Relaxed crystal structures

CuMnSbO4 (P2/m), relaxed in r2SCAN+U:
{"group": "P2/m", "cell": {"a": 5.671, "b": 3.079, "c": 6.183, "beta": 111.96}, "sites": [["Mn", "1a", 0, 0, 0], ["Sb", "1e", 0.5, 0.5, 0], ["Cu", "1f", 0, 0.5, 0.5], ["O", "2m", 0.4299, 0, 0.1803], ["O", "2n", 0.8743, 0.5, 0.1772]]}

Cu3MnInSnO6 (C2), relaxed in r2SCAN+U:
{"group": "C2", "cell": {"a": 5.622, "b": 9.747, "c": 6.107, "beta": 108.14}, "sites": [["Sn", "2a", 0, 0, 0], ["Mn", "2a", 0, 0.3334, 0], ["In", "2a", 0, 0.6668, 0], ["Cu", "2b", 0, 0.5024, 0.5], ["Cu", "2b", 0, 0.8441, 0.5], ["Cu", "2b", 0, 0.153, 0.5], ["O", "4c", 0.3798, 0.0018, 0.1819], ["O", "4c", 0.4052, 0.3404, 0.1817], ["O", "4c", 0.3998, 0.6579, 0.1817]]}

CuMn2InO4 (P-3m1), relaxed in r2SCAN+U:
{"group": "P-3m1", "cell": {"a": 3.343, "c": 11.174}, "sites": [["In", "1a", 0, 0, 0], ["Cu", "1b", 0, 0, 0.5], ["Mn", "2d", "1/3", "2/3", 0.2797], ["O", "2d", "1/3", "2/3", 0.0957], ["O", "2c", 0, 0, 0.3351]]}

CuMnInO3 (R3m), relaxed in r2SCAN+U:
{"group": "R3m", "cell": {"a": 3.328, "c": 25.491}, "sites": [["In", "3a", 0, 0, 0], ["Mn", "3a", 0, 0, 0.7896], ["Cu", "3a", 0, 0, 0.2198], ["O", "3a", 0, 0, 0.7088], ["O", "3a", 0, 0, 0.1475], ["O", "3a", 0, 0, 0.2921]]}

Cu2Zn2MnSnO6 (Pm), relaxed in r2SCAN+U:
{"group": "Pm", "cell": {"a": 5.65, "b": 3.215, "c": 8.571, "beta": 103.09}, "sites": [["Mn", "1a", 0, 0, 0], ["Sn", "1b", 0.502, 0.5, 0.0073], ["Zn", "1a", 0.7931, 0, 0.3757], ["Zn", "1b", 0.2911, 0.5, 0.3572], ["Cu", "1a", 0.2438, 0, 0.6534], ["Cu", "1b", 0.6952, 0.5, 0.6637], ["O", "1a", 0.6934, 0, 0.1372], ["O", "1b", 0.2269, 0.5, 0.1247], ["O", "1a", 0.1476, 0, 0.4312], ["O", "1b", 0.6459, 0.5, 0.4421], ["O", "1a", 0.3112, 0, 0.8757], ["O", "1b", 0.7713, 0.5, 0.8844]]}

Cu2ZnMnIn2O6 (Pm), relaxed in r2SCAN+U:
{"group": "Pm", "cell": {"a": 5.635, "b": 3.231, "c": 8.532, "beta": 103.06}, "sites": [["In", "1a", 0.721, 0, 0.162], ["Mn", "1b", 0.2246, 0.5, 0.1608], ["Zn", "1a", 0.2832, 0, 0.8159], ["In", "1b", 0.7852, 0.5, 0.8337], ["Cu", "1a", 0.4918, 0, 0.4922], ["Cu", "1b", 0.0177, 0.5, 0.5038], ["O", "1a", -0.0195, 0, -0.0051], ["O", "1b", 0.5197, 0.5, -0.003], ["O", "1a", 0.4237, 0, 0.2714], ["O", "1b", 0.9336, 0.5, 0.2811], ["O", "1a", 0.5707, 0, 0.7149], ["O", "1b", 0.0922, 0.5, 0.7278]]}
